Relaxed crystal structures

SrPrVO4 (I4mm), relaxed in r2SCAN+U:
{"group": "I4mm", "cell": {"a": 3.85, "c": 12.648}, "sites": [["Sr", "2a", 0, 0, 0], ["Pr", "2a", 0, 0, 0.2872], ["V", "2a", 0, 0, 0.6424], ["O", "2a", 0, 0, 0.4711], ["O", "2a", 0, 0, 0.8097], ["O", "4b", 0, 0.5, 0.1501]]}

CaFeVO4 (Pnma), relaxed in r2SCAN+U:
{"group": "Pnma", "cell": {"a": 11.158, "b": 6.207, "c": 5.074}, "sites": [["V", "4a", 0, 0, 0], ["Ca", "4c", 0.2702, 0.25, 0.9855], ["Fe", "4c", 0.0727, 0.25, 0.4253], ["O", "4c", 0.0723, 0.25, 0.7965], ["O", "4c", 0.4287, 0.25, 0.2766], ["O", "8d", 0.1414, 0.0167, 0.2385]]}

NiFeVO4 (Pnma), relaxed in r2SCAN+U:
{"group": "Pnma", "cell": {"a": 9.962, "b": 5.978, "c": 4.979}, "sites": [["V", "4a", 0, 0, 0], ["Ni", "4c", 0.2736, 0.25, 0.9836], ["Fe", "4c", 0.1068, 0.25, 0.4318], ["O", "4c", 0.0835, 0.25, 0.8053], ["O", "4c", 0.434, 0.25, 0.2421], ["O", "8d", 0.1665, 0.0007, 0.2311]]}
